Relaxed point defects in ThK2Ti2O7 (Cmc21)

Each is one defect in a periodic cell, named by the atoms that it adds and removes. Nearby atoms may have rearranged, and its site needn't be the most stable one. Unless it was free, the lattice is the bulk crystal's, which may come from another functional.

O in place of one Ti atom (K16O57Th8Ti15, charge -3, atomic moments summing to 0.8 μB), loosely relaxed in r2SCAN:
96
Lattice="0 0 -10.9045 0 -10.8803 -5.4522 -10.9464 -2.7201 -5.4522" pbc="T T T"
Th -10.883 -9.618 -19.313
O -6.214 -12.063 -19.083
O -7.554 -11.926 -19.119
O -9.567 -10.583 -17.697
O -8.944 -7.9 -17.443
Th -10.831 -12.276 -16.653
K -6.818 -12.318 -16.443
O -7.045 -9.681 -16.378
K -4.276 -9.644 -16.401
Ti -8.811 -9.474 -16.351
K -6.693 -6.898 -16.339
O -1.579 -8.324 -15.17
O -9.393 -11.036 -15.117
O -9.372 -5.641 -15.134
O -9.115 -2.994 -14.96
O -1.98 -11.096 -14.783
O -8.909 -8.4 -14.695
Th -10.807 -3.947 -13.8
Ti -8.786 -12.243 -13.661
O -7.024 -12.095 -13.682
Ti -2.167 -9.526 -13.663
O -3.944 -9.374 -13.669
O -0.12 -9.825 -13.553
K -6.689 -9.455 -13.627
Ti -8.761 -6.83 -13.637
K -4.276 -6.732 -13.616
O -7.012 -6.594 -13.643
Ti -2.179 -4.168 -13.646
O -3.941 -4.016 -13.647
K -6.87 -3.819 -13.634
O -9.317 -10.721 -12.445
O -1.6 -7.977 -12.399
O -9.399 -5.339 -12.404
O -1.629 -2.596 -12.429
O -9.094 -2.696 -12.072
O -2.019 -10.664 -12.043
O -8.924 -7.92 -12.031
O -2.05 -5.221 -11.979
Th -0.039 -4.06 -11.091
Th -10.864 -12.342 -11.012
O -7.017 -9.694 -10.921
K -4.264 -9.65 -10.887
Ti -8.783 -9.514 -10.94
O -3.937 -7 -10.901
K -6.697 -6.894 -10.898
Ti -2.179 -6.795 -10.889
O -7.028 -4.246 -10.911
K -4.293 -4.168 -10.914
Ti -8.802 -4.094 -10.926
O -3.945 -1.534 -10.887
Ti -2.181 -1.358 -10.903
O -0.063 -1.109 -10.919
K -6.814 -12.35 -10.805
O -0.044 -6.302 -10.651
O -9.527 -10.902 -9.836
O -1.527 -8.312 -9.68
O -9.412 -5.619 -9.651
O -1.623 -2.896 -9.681
O -9.012 -2.91 -9.351
O -1.94 -11.058 -9.338
O -8.959 -8.371 -9.32
O -2.106 -5.681 -9.242
Th -0.015 -6.784 -8.314
Ti -2.144 -9.506 -8.198
K -6.718 -9.447 -8.162
O -3.9 -9.335 -8.227
Ti -8.805 -6.827 -8.189
K -4.301 -6.71 -8.159
O -7.044 -6.64 -8.198
Ti -2.22 -4.089 -8.196
K -6.731 -3.976 -8.181
O -3.977 -3.885 -8.198
K -4.269 -1.257 -8.175
O -0.043 -4.485 -8.064
O -0.004 -9.869 -7.981
O -1.627 -7.991 -6.958
O -9.412 -5.311 -6.99
O -1.579 -2.554 -6.968
O -8.935 -2.564 -6.665
O -2.033 -10.692 -6.602
O -2.11 -5.177 -6.552
Th -0.038 -4.069 -5.651
O -3.955 -6.982 -5.468
Ti -2.196 -6.781 -5.488
O -0.054 -6.345 -5.506
O -7.007 -4.268 -5.474
Ti -8.777 -4.103 -5.487
O -3.919 -1.518 -5.475
Ti -2.156 -1.343 -5.505
K -4.3 -4.143 -5.422
O -0.047 -1.103 -5.326
O -1.636 -2.907 -4.207
O -2.009 -5.719 -3.842
Th -0.025 -1.308 -2.884
K -3.868 -1.382 -2.701
O -0.029 -4.521 -2.604

O in place of one Ti atom (K16O57Th8Ti15, charge +1, atomic moments summing to 0.9 μB), loosely relaxed in r2SCAN:
96
Lattice="0 0 -10.9045 0 -10.8803 -5.4522 -10.9464 -2.7201 -5.4522" pbc="T T T"
O -8.233 -12.374 -19.526
O -6.906 -12.341 -19.363
O -9.206 -8.238 -17.847
O -9.591 -10.831 -17.583
K -6.805 -12.323 -16.49
O -7.056 -9.687 -16.484
Ti -8.813 -9.521 -16.387
K -6.664 -6.908 -16.355
Th -10.844 -12.314 -16.345
K -4.256 -9.585 -16.303
O -10.81 -3.728 -15.99
O -8.886 -7.956 -15.18
O -8.645 -2.253 -15.156
O -1.751 -8.244 -15.021
O -9.267 -10.756 -14.905
O -1.969 -10.956 -14.799
O -9.118 -5.218 -14.808
O -0.112 -9.928 -13.973
O -10.945 -12.541 -13.87
O -10.942 -7.024 -13.945
Ti -8.786 -12.223 -13.67
O -7.03 -12.125 -13.678
K -6.721 -9.466 -13.719
Ti -8.766 -6.807 -13.661
K -6.726 -4.122 -13.683
K -4.273 -6.73 -13.628
Th -0.043 -6.742 -13.555
Th -10.927 -4.109 -13.605
Ti -2.184 -4.085 -13.596
Ti -2.213 -9.485 -13.546
O -3.957 -9.428 -13.517
O -7.018 -6.746 -13.522
O -3.934 -3.961 -13.501
O -9.238 -8.285 -12.442
O -1.548 -8.095 -12.295
O -9.388 -2.922 -12.292
O -1.511 -2.623 -12.286
O -9.411 -10.939 -12.235
O -1.735 -10.776 -12.107
O -9.429 -5.595 -12.132
O -1.779 -5.343 -12.124
K -6.559 -12.339 -11.141
O -7.038 -9.696 -10.964
Ti -8.776 -9.465 -10.997
O -3.933 -6.921 -10.962
O -7.037 -4.183 -11.026
O -3.869 -1.417 -10.956
Th -10.938 -12.237 -10.891
K -6.656 -6.85 -10.878
Ti -8.798 -4.097 -10.922
Ti -2.121 -1.363 -10.883
K -4.253 -9.597 -10.818
Ti -2.191 -6.808 -10.832
K -4.24 -4.13 -10.823
Th -0.01 -4.144 -10.845
O -10.935 -9.306 -10.614
O -0.042 -6.429 -10.597
O -8.892 -7.947 -9.767
O -8.928 -2.594 -9.674
O -9.565 -10.598 -9.596
O -1.704 -8.258 -9.595
O -1.726 -2.795 -9.592
O -9.236 -5.308 -9.381
O -2.082 -11.049 -9.336
O -2.101 -5.579 -9.345
K -6.714 -4.024 -8.266
K -6.821 -9.519 -8.232
Ti -2.169 -9.526 -8.168
Ti -8.77 -6.812 -8.22
Th -0.041 -6.756 -8.234
K -4.301 -6.748 -8.181
K -4.245 -1.309 -8.222
O -3.924 -9.417 -8.064
O -7.022 -6.723 -8.102
Ti -2.162 -4.083 -8.132
O -3.909 -3.961 -8.032
O -9.159 -2.776 -6.858
O -1.533 -8.101 -6.849
O -1.523 -2.681 -6.829
O -1.703 -10.783 -6.665
O -9.375 -5.528 -6.692
O -1.641 -5.377 -6.675
O -7.015 -4.22 -5.558
O -3.923 -6.9 -5.528
Ti -8.768 -4.174 -5.535
O -3.915 -1.469 -5.536
Ti -2.183 -6.824 -5.4
K -4.236 -4.143 -5.374
Ti -2.167 -1.356 -5.41
Th -0.002 -4.093 -5.323
O -0.05 -1.176 -5.107
O -1.755 -2.83 -4.125
O -2.047 -5.551 -3.947
O -0.005 -4.343 -2.941
Th -0.016 -1.275 -2.785
K -4.217 -1.314 -2.741

O in place of one Ti atom (K16O57Th8Ti15, charge -5, atomic moments summing to 0.9 μB), loosely relaxed in r2SCAN:
96
Lattice="0 0 -10.9045 0 -10.8803 -5.4522 -10.9464 -2.7201 -5.4522" pbc="T T T"
O -7.519 -12.058 -19.161
Th -10.908 -9.755 -19.165
O -6.044 -12.138 -19.081
O -9.544 -10.614 -17.622
O -9.06 -7.906 -17.455
K -6.902 -12.259 -16.641
Th -10.873 -12.317 -16.502
K -4.301 -9.622 -16.45
K -6.736 -6.847 -16.362
O -7.068 -9.595 -16.338
Ti -8.844 -9.464 -16.296
O -9.349 -5.679 -15.202
O -9.396 -11.075 -15.098
O -1.572 -8.192 -15.064
O -9.541 -3.015 -15.053
O -1.632 -10.914 -15.017
O -8.925 -8.432 -14.634
O -7.014 -12.151 -13.729
O -3.925 -9.453 -13.704
O -7.002 -6.62 -13.668
O -3.919 -4.214 -13.738
Ti -8.772 -12.256 -13.609
K -6.71 -9.493 -13.597
Ti -2.127 -9.54 -13.65
Ti -8.761 -6.814 -13.632
K -4.259 -6.811 -13.608
Ti -2.155 -4.171 -13.635
K -6.94 -3.701 -13.601
Th -10.913 -3.921 -13.546
O -10.938 -12.556 -13.369
O -0.098 -9.668 -13.409
O -9.17 -10.653 -12.499
O -9.347 -5.314 -12.438
O -1.962 -10.922 -12.279
O -1.814 -5.538 -12.299
O -1.681 -8.16 -12.246
O -2.058 -2.852 -12.166
O -8.896 -7.836 -11.98
O -9.177 -2.711 -12.012
O -0.034 -1.402 -11.431
Th -10.913 -12.44 -10.962
Ti -8.855 -9.495 -10.952
K -4.293 -4.1 -10.988
Th -0.161 -4.077 -10.968
K -4.238 -9.653 -10.877
O -7.08 -9.593 -10.854
K -6.68 -6.865 -10.914
O -3.951 -6.947 -10.905
Ti -2.174 -6.819 -10.885
O -7.023 -4.216 -10.878
Ti -8.803 -4.119 -10.89
Ti -2.219 -1.394 -10.9
K -6.794 -12.27 -10.663
O -3.967 -1.418 -10.694
O -0.027 -6.356 -10.605
O -9.655 -10.863 -9.863
O -9.362 -5.667 -9.721
O -1.572 -8.2 -9.565
O -1.849 -10.914 -9.514
O -2.093 -5.383 -9.545
O -1.526 -2.678 -9.499
O -9.331 -8.325 -9.331
O -9.091 -2.957 -9.303
O -7.027 -6.836 -8.261
K -6.785 -9.658 -8.164
Ti -2.164 -9.527 -8.169
O -3.921 -9.346 -8.248
Ti -8.804 -6.809 -8.154
Th -0.02 -6.799 -8.239
K -4.241 -6.717 -8.174
K -6.728 -4.008 -8.169
Ti -2.249 -4.047 -8.182
O -4.017 -3.855 -8.218
O -0.028 -4.475 -8.071
K -4.323 -1.25 -8.112
O -8.933 -5.167 -7.137
O -1.727 -8.106 -6.87
O -2.176 -5.333 -6.763
O -1.614 -2.718 -6.83
O -2.069 -10.841 -6.734
O -8.893 -2.468 -6.569
O -0.032 -6.419 -5.89
Th -0.04 -4.149 -5.602
Ti -2.161 -6.795 -5.504
Ti -8.8 -4.134 -5.513
O -3.938 -1.502 -5.474
Ti -2.168 -1.393 -5.459
O -3.937 -6.916 -5.367
K -4.316 -4.132 -5.445
O -0.049 -1.207 -5.406
O -7.032 -4.177 -5.333
O -1.587 -5.499 -4.079
O -1.689 -2.796 -4.095
Th -0.003 -1.429 -2.825
K -3.79 -1.43 -2.738
O -0.007 -3.905 -2.39

K in place of one O atom (K17O55Th8Ti16, charge +3), loosely relaxed in r2SCAN:
96
Lattice="0 0 -10.9045 0 -10.8803 -5.4522 -10.9464 -2.7201 -5.4522" pbc="T T T"
Ti -9.227 -12.355 -19.095
K -6.363 -11.594 -18.364
O -9.434 -10.778 -17.871
O -8.978 -8.013 -17.573
O -7.037 -9.87 -16.561
Ti -8.789 -9.552 -16.422
K -6.696 -6.917 -16.37
K -4.236 -9.59 -16.342
O -10.939 -9.189 -16.269
O -10.929 -3.7 -16.11
O -9.387 -10.997 -15.099
O -1.565 -8.297 -15.084
O -9.355 -5.573 -15.113
O -8.942 -8.36 -14.854
O -2.075 -11.054 -14.833
O -8.743 -2.82 -14.795
Th -10.943 -9.453 -13.791
Th -0.035 -6.713 -13.779
O -3.975 -9.332 -13.661
Ti -8.754 -6.845 -13.673
O -7.01 -6.711 -13.668
K -4.266 -6.694 -13.663
Ti -2.152 -4.094 -13.665
O -3.905 -3.92 -13.656
Ti -8.848 -12.225 -13.611
K -6.706 -9.452 -13.637
Ti -2.251 -9.535 -13.648
O -10.943 -7.076 -13.596
K -6.691 -4.154 -13.635
O -7.099 -12.061 -13.468
O -0.006 -10.041 -13.54
O -9.437 -10.768 -12.352
O -1.532 -8.094 -12.374
O -9.301 -5.33 -12.406
O -1.54 -2.601 -12.362
O -2.057 -10.717 -12.127
O -9.018 -8.043 -12.127
O -1.937 -5.318 -12.149
O -8.614 -2.402 -12.117
Th -0.007 -4.14 -11.055
O -10.876 -3.684 -11.123
K -4.296 -9.627 -10.951
O -3.919 -6.984 -10.951
Th -10.939 -6.872 -11.035
K -6.704 -6.89 -10.962
Ti -2.179 -6.819 -10.951
Ti -8.762 -4.059 -10.966
O -3.973 -1.5 -11.044
K -6.722 -12.393 -10.944
Th -0.07 -9.569 -10.917
Ti -8.805 -9.528 -10.906
O -7.024 -4.282 -10.9
K -4.235 -4.217 -10.934
Ti -2.212 -1.362 -10.898
O -7.056 -9.75 -10.842
K -6.584 -1.726 -10.355
O -9.438 -5.506 -9.667
O -1.645 -2.862 -9.668
O -9.366 -11.03 -9.609
O -1.613 -8.267 -9.64
O -1.8 -10.979 -9.476
O -8.977 -8.275 -9.396
O -1.972 -5.613 -9.404
O -9.032 -2.856 -9.406
K -6.599 -8.943 -8.34
Th -10.914 -4.057 -8.309
Th -0.076 -1.55 -8.326
O -3.942 -9.521 -8.209
Ti -2.168 -9.514 -8.208
Ti -8.823 -6.754 -8.212
K -4.228 -6.723 -8.206
O -7.086 -6.505 -8.21
Ti -2.224 -4.14 -8.214
O -3.962 -3.953 -8.212
O -0.015 -9.819 -8.12
K -6.707 -3.981 -8.132
K -4.255 -1.279 -8.123
O -1.604 -8.07 -6.932
O -9.43 -5.317 -6.908
O -1.646 -2.651 -6.931
O -1.911 -10.776 -6.695
O -1.92 -5.332 -6.692
O -9.081 -2.603 -6.658
Th -0.062 -9.56 -5.644
O -3.916 -6.964 -5.495
Ti -2.175 -6.813 -5.474
O -7.042 -4.264 -5.485
K -4.254 -4.201 -5.475
Ti -8.785 -4.095 -5.453
Ti -2.163 -1.352 -5.526
O -3.909 -1.52 -5.425
O -0.001 -6.472 -5.317
O -1.523 -2.775 -4.197
O -1.977 -5.564 -3.963
K -3.714 -1.381 -2.809
O -0.003 -4.405 -2.662

K in place of one Th atom (K17O56Th7Ti16, charge -3), loosely relaxed in r2SCAN:
96
Lattice="0 0 -10.9045 0 -10.8803 -5.4522 -10.9464 -2.7201 -5.4522" pbc="T T T"
Th -10.943 -9.552 -19.225
Ti -8.77 -12.236 -19.086
O -6.998 -12.111 -19.101
O -9.195 -10.66 -17.937
O -8.933 -7.91 -17.452
K -6.731 -12.33 -16.363
K -10.945 -12.226 -16.443
O -6.989 -9.653 -16.372
K -4.211 -9.616 -16.357
Ti -8.759 -9.534 -16.395
K -6.684 -6.895 -16.348
O -1.636 -8.298 -15.157
O -9.387 -5.562 -15.104
O -9.2 -10.891 -15.011
O -2.044 -11.057 -14.842
O -8.994 -8.3 -14.809
O -8.905 -2.897 -14.841
O 0 -9.799 -13.822
Th -10.944 -9.537 -13.85
Ti -8.785 -12.225 -13.672
Ti -8.792 -6.808 -13.652
O -7.026 -6.648 -13.653
O -7.013 -12.118 -13.629
K -6.741 -9.452 -13.646
Ti -2.174 -9.514 -13.633
O -3.946 -9.388 -13.647
K -4.263 -6.737 -13.627
Ti -2.186 -4.107 -13.631
K -6.718 -3.997 -13.633
O -3.949 -3.93 -13.62
O -10.944 -12.541 -13.494
O -1.748 -7.938 -12.486
O -9.377 -10.722 -12.361
O -9.377 -5.329 -12.409
O -1.529 -2.57 -12.403
O -1.962 -10.821 -12.216
O -8.982 -2.662 -12.215
O -8.935 -7.952 -12.027
O -2.014 -5.186 -11.997
Th 0.001 -4.105 -11.064
Th -10.943 -12.265 -11.017
O -3.924 -1.541 -10.954
K -6.712 -12.337 -10.905
O -6.994 -9.674 -10.936
K -4.203 -9.608 -10.912
Ti -8.759 -9.499 -10.904
K -6.713 -6.869 -10.891
O -3.955 -6.929 -10.92
Ti -2.185 -6.812 -10.943
O 0 -6.465 -10.868
O -7.046 -4.231 -10.929
K -4.273 -4.175 -10.893
Ti -8.818 -4.049 -10.949
Ti -2.159 -1.342 -10.926
O -10.945 -9.123 -10.72
O 0 -0.978 -10.748
O -9.306 -11.017 -9.705
O -1.56 -2.843 -9.653
O -1.742 -8.171 -9.56
O -9.296 -5.645 -9.649
O -1.983 -11.07 -9.357
O -1.951 -5.58 -9.355
O -8.963 -2.911 -9.352
O -8.897 -8.396 -9.272
Th 0 -1.214 -8.299
K -6.681 -9.46 -8.173
Ti -2.156 -9.504 -8.222
O -3.926 -9.395 -8.178
Ti -8.758 -6.826 -8.18
K -4.205 -6.731 -8.191
O -6.995 -6.648 -8.165
Ti -2.157 -4.086 -8.2
K -6.719 -4.001 -8.197
O -3.924 -3.926 -8.203
K -4.239 -1.273 -8.187
O 0.001 -4.497 -8.043
O -9.418 -5.289 -6.95
O -1.571 -2.608 -6.959
O -1.563 -8.002 -6.91
O -1.968 -10.705 -6.633
O -2.011 -5.226 -6.573
O -8.973 -2.541 -6.63
Th 0 -4.045 -5.611
O -3.94 -6.952 -5.484
Ti -2.178 -6.776 -5.452
O -7.025 -4.261 -5.499
Ti -8.788 -4.062 -5.474
O -3.905 -1.51 -5.482
Ti -2.132 -1.33 -5.501
K -4.246 -4.147 -5.446
O -0.001 -1.325 -5.303
O -1.654 -2.924 -4.198
O -2.044 -5.676 -3.817
Th -0.001 -1.276 -2.948
K -4.219 -1.281 -2.749
O 0.001 -4.52 -2.615

Th in place of one O atom (K16O55Th9Ti16, charge +2, atomic moments summing to 1.7 μB), loosely relaxed in r2SCAN:
96
Lattice="0 0 -10.9045 0 -10.8803 -5.4522 -10.9464 -2.7201 -5.4522" pbc="T T T"
Th -10.942 -12.215 -19.099
Ti -8.331 -12.239 -19.084
O -6.598 -12.199 -19.084
O -9.361 -10.948 -17.789
O -9.164 -8.105 -17.737
O -7.091 -9.667 -16.458
Ti -8.839 -9.561 -16.407
K -4.378 -9.578 -16.424
Th -10.943 -6.854 -16.353
O -10.942 -3.9 -16.436
K -6.581 -12.312 -16.294
K -6.712 -6.865 -16.321
Th -10.944 -12.384 -15.981
O -9.357 -10.864 -14.961
O -9.01 -8.187 -14.997
O -9.236 -5.462 -15.013
O -1.729 -10.825 -14.907
O -1.706 -8.245 -14.925
O -9.199 -2.661 -14.916
O -10.942 -12.657 -13.672
Ti -8.683 -12.228 -13.651
K -4.304 -6.704 -13.663
Th -0.004 -6.384 -13.652
K -6.65 -4.114 -13.656
O -6.949 -12.102 -13.61
K -6.913 -9.461 -13.644
O -4.346 -9.501 -13.621
Ti -2.613 -9.519 -13.629
Ti -8.772 -6.855 -13.637
O -7.03 -6.74 -13.557
O -4.001 -3.987 -13.577
Ti -2.26 -4.027 -13.633
O -1.63 -10.84 -12.371
O -9.291 -2.681 -12.368
O -9.421 -10.853 -12.317
O -9.285 -8.165 -12.258
O -1.597 -8.228 -12.339
O -1.787 -5.384 -12.274
O -1.667 -2.7 -12.262
O -9.412 -5.489 -12.237
K -6.587 -12.299 -10.967
O -3.882 -6.954 -10.993
O -7.042 -4.145 -11.03
Ti -8.863 -9.566 -10.857
O -7.113 -9.638 -10.916
K -6.705 -6.862 -10.888
Ti -2.131 -6.843 -10.948
K -4.222 -4.144 -10.877
Ti -8.789 -4.046 -10.936
O -3.901 -1.402 -10.852
Ti -2.153 -1.325 -10.884
K -4.401 -9.602 -10.835
O -0.007 -6.507 -10.837
O -10.94 -3.858 -10.588
O -2.039 -10.768 -9.612
O -1.708 -2.747 -9.561
O -8.902 -2.622 -9.61
O -9.256 -10.959 -9.467
O -9.013 -8.104 -9.521
O -1.584 -8.142 -9.511
O -1.963 -5.481 -9.531
O -9.169 -5.384 -9.527
O -0.005 -4.234 -8.426
Th -0.007 -6.663 -8.262
Th 0 -1.727 -8.261
Ti -2.266 -9.484 -8.199
K -6.694 -9.399 -8.214
O -3.998 -9.331 -8.163
Ti -8.678 -6.739 -8.184
K -4.231 -6.704 -8.197
Th -10.935 -4.271 -8.186
Ti -2.187 -4.142 -8.184
K -6.713 -4.012 -8.193
K -4.284 -1.403 -8.212
O -6.933 -6.685 -8.127
O -3.931 -4.021 -8.103
O -1.522 -8.125 -6.868
O -1.941 -10.816 -6.809
O -9.271 -5.428 -6.805
O -1.673 -5.44 -6.798
O -1.53 -2.769 -6.788
O -9.004 -2.676 -6.817
Th 0.001 -9.683 -5.887
O -3.872 -1.417 -5.606
O -3.857 -6.913 -5.478
Ti -2.13 -1.32 -5.489
Ti -2.103 -6.846 -5.409
O -7.018 -4.125 -5.414
K -4.225 -4.131 -5.426
Th -0.001 -4.138 -5.416
Ti -8.77 -4.048 -5.434
O -0.005 -6.548 -5.144
O -1.937 -5.392 -4.066
O -1.769 -2.665 -4.077
O 0 -4.08 -2.857
K -4.038 -1.292 -2.746

Th in place of one O atom (K16O55Th9Ti16, charge +4, atomic moments summing to 1.7 μB), loosely relaxed in r2SCAN:
96
Lattice="0 0 -10.9045 0 -10.8803 -5.4522 -10.9464 -2.7201 -5.4522" pbc="T T T"
Ti -8.339 -12.252 -19.09
O -6.63 -12.2 -19.079
O -9.379 -10.948 -17.805
O -9.183 -8.099 -17.732
O -7.099 -9.67 -16.464
Ti -8.835 -9.56 -16.403
K -4.388 -9.587 -16.432
O -10.944 -3.888 -16.355
K -6.581 -12.315 -16.285
Th -10.945 -6.856 -16.35
K -6.688 -6.875 -16.32
Th -10.945 -12.385 -15.964
O -9.346 -10.867 -14.963
O -9.009 -8.19 -14.991
O -9.211 -5.46 -15.006
O -1.78 -10.818 -14.894
O -1.689 -8.264 -14.922
O -9.147 -2.652 -14.902
O -10.942 -12.647 -13.676
K -4.308 -6.692 -13.66
Th -0.004 -6.365 -13.666
K -6.641 -4.127 -13.66
Ti -8.676 -12.23 -13.649
O -6.951 -12.103 -13.605
K -6.882 -9.464 -13.646
O -4.315 -9.504 -13.62
Ti -2.605 -9.533 -13.634
Th 0.001 -9.48 -13.64
Ti -8.75 -6.858 -13.633
O -4.003 -3.977 -13.566
Ti -2.274 -4.023 -13.635
O -7.018 -6.751 -13.55
O -1.623 -10.817 -12.367
O -1.58 -8.231 -12.352
O -9.298 -2.654 -12.365
O -9.422 -10.844 -12.319
O -9.411 -5.469 -12.254
O -1.768 -5.378 -12.272
O -1.64 -2.695 -12.264
O -9.283 -8.16 -12.248
K -6.578 -12.308 -10.978
O -3.869 -6.956 -10.998
O -7.049 -4.141 -11.036
Ti -8.856 -9.562 -10.863
O -7.118 -9.648 -10.917
K -6.685 -6.864 -10.883
Ti -2.131 -6.842 -10.943
K -4.244 -4.154 -10.877
Ti -8.784 -4.053 -10.932
O -3.903 -1.413 -10.873
Ti -2.167 -1.34 -10.895
K -4.405 -9.6 -10.827
O -0.005 -6.513 -10.83
O -10.943 -3.858 -10.589
O -2.035 -10.77 -9.61
O -1.732 -2.746 -9.556
O -8.908 -2.623 -9.609
O -9.269 -10.978 -9.465
O -8.996 -8.118 -9.504
O -1.593 -8.145 -9.514
O -1.956 -5.482 -9.527
O -9.157 -5.388 -9.535
O -0.003 -4.207 -8.429
Th -0.007 -6.667 -8.266
Th -0.001 -1.733 -8.292
Ti -2.274 -9.483 -8.197
K -6.685 -9.383 -8.213
O -3.998 -9.338 -8.157
Ti -8.665 -6.735 -8.185
K -4.242 -6.707 -8.194
Th -10.938 -4.265 -8.203
Ti -2.205 -4.145 -8.18
K -6.697 -4.012 -8.197
K -4.294 -1.419 -8.22
O -6.933 -6.679 -8.115
O -3.938 -4.029 -8.098
O -1.52 -8.117 -6.868
O -1.925 -10.822 -6.807
O -9.302 -5.422 -6.807
O -1.671 -5.435 -6.789
O -9.022 -2.679 -6.809
O -1.531 -2.749 -6.804
Th 0 -9.679 -5.887
O -3.873 -1.41 -5.611
O -3.849 -6.926 -5.476
Ti -2.142 -1.326 -5.486
Ti -2.109 -6.843 -5.414
Ti -8.761 -4.065 -5.447
O -7.022 -4.139 -5.432
K -4.238 -4.136 -5.424
Th -0.002 -4.121 -5.439
O -0.004 -6.532 -5.124
O -1.785 -2.667 -4.085
O -1.954 -5.406 -4.049
O -0.001 -4.087 -2.894
K -4.072 -1.288 -2.751

Th in place of one O atom (K16O55Th9Ti16, charge +3, atomic moments summing to 2.6 μB), loosely relaxed in r2SCAN:
96
Lattice="0 0 -10.9045 0 -10.8803 -5.4522 -10.9464 -2.7201 -5.4522" pbc="T T T"
Th -10.943 -12.204 -19.098
Ti -8.321 -12.247 -19.085
O -6.604 -12.2 -19.083
O -9.383 -10.955 -17.788
O -9.167 -8.11 -17.743
O -7.097 -9.671 -16.459
Ti -8.84 -9.561 -16.406
K -4.384 -9.579 -16.429
Th -10.944 -6.85 -16.353
O -10.943 -3.915 -16.417
K -6.581 -12.313 -16.29
K -6.702 -6.867 -16.322
Th -10.944 -12.389 -15.97
O -9.358 -10.861 -14.96
O -9.011 -8.185 -14.997
O -9.219 -5.458 -15.004
O -1.729 -10.82 -14.913
O -1.681 -8.252 -14.925
O -9.199 -2.656 -14.922
O -10.943 -12.657 -13.677
K -4.306 -6.699 -13.659
Th -0.004 -6.374 -13.655
K -6.649 -4.122 -13.657
Ti -8.681 -12.229 -13.65
O -6.952 -12.101 -13.605
K -6.901 -9.464 -13.641
O -4.339 -9.504 -13.621
Ti -2.621 -9.527 -13.629
Ti -8.758 -6.858 -13.633
O -7.022 -6.748 -13.552
O -4.01 -3.984 -13.574
Ti -2.276 -4.024 -13.632
O -1.606 -10.838 -12.37
O -9.317 -2.68 -12.369
O -9.423 -10.849 -12.318
O -9.288 -8.165 -12.257
O -1.574 -8.235 -12.337
O -1.785 -5.389 -12.281
O -1.664 -2.704 -12.26
O -9.415 -5.48 -12.246
K -6.582 -12.301 -10.973
O -3.872 -6.959 -10.994
O -7.051 -4.143 -11.034
Ti -8.865 -9.567 -10.855
O -7.12 -9.644 -10.91
K -6.694 -6.864 -10.885
Ti -2.127 -6.844 -10.947
K -4.233 -4.146 -10.879
Ti -8.792 -4.049 -10.933
O -3.902 -1.399 -10.858
Ti -2.159 -1.329 -10.886
K -4.405 -9.601 -10.83
O -0.006 -6.496 -10.844
O -10.943 -3.862 -10.574
O -2.043 -10.76 -9.62
O -1.724 -2.743 -9.554
O -8.9 -2.614 -9.618
O -9.28 -10.966 -9.468
O -9.009 -8.107 -9.514
O -1.581 -8.138 -9.511
O -1.957 -5.478 -9.532
O -9.162 -5.387 -9.526
O -0.004 -4.207 -8.434
Th -0.006 -6.664 -8.264
Th 0.001 -1.726 -8.278
Ti -2.269 -9.481 -8.199
K -6.689 -9.39 -8.21
O -3.996 -9.332 -8.159
Ti -8.663 -6.735 -8.183
K -4.232 -6.706 -8.194
Th -10.937 -4.271 -8.187
Ti -2.198 -4.145 -8.181
K -6.707 -4.011 -8.194
K -4.29 -1.413 -8.214
O -6.925 -6.683 -8.123
O -3.936 -4.026 -8.1
O -1.517 -8.121 -6.868
O -1.931 -10.825 -6.818
O -9.278 -5.432 -6.803
O -1.667 -5.44 -6.798
O -1.527 -2.759 -6.796
O -9.016 -2.686 -6.823
Th 0.001 -9.684 -5.887
O -3.869 -1.413 -5.61
O -3.848 -6.921 -5.472
Ti -2.133 -1.322 -5.486
Ti -2.101 -6.848 -5.408
Ti -8.767 -4.053 -5.437
O -7.021 -4.124 -5.418
K -4.232 -4.134 -5.425
Th -0.002 -4.123 -5.427
O -0.004 -6.527 -5.131
O -1.941 -5.394 -4.059
O -1.779 -2.666 -4.077
O -0.001 -4.091 -2.863
K -4.052 -1.289 -2.747
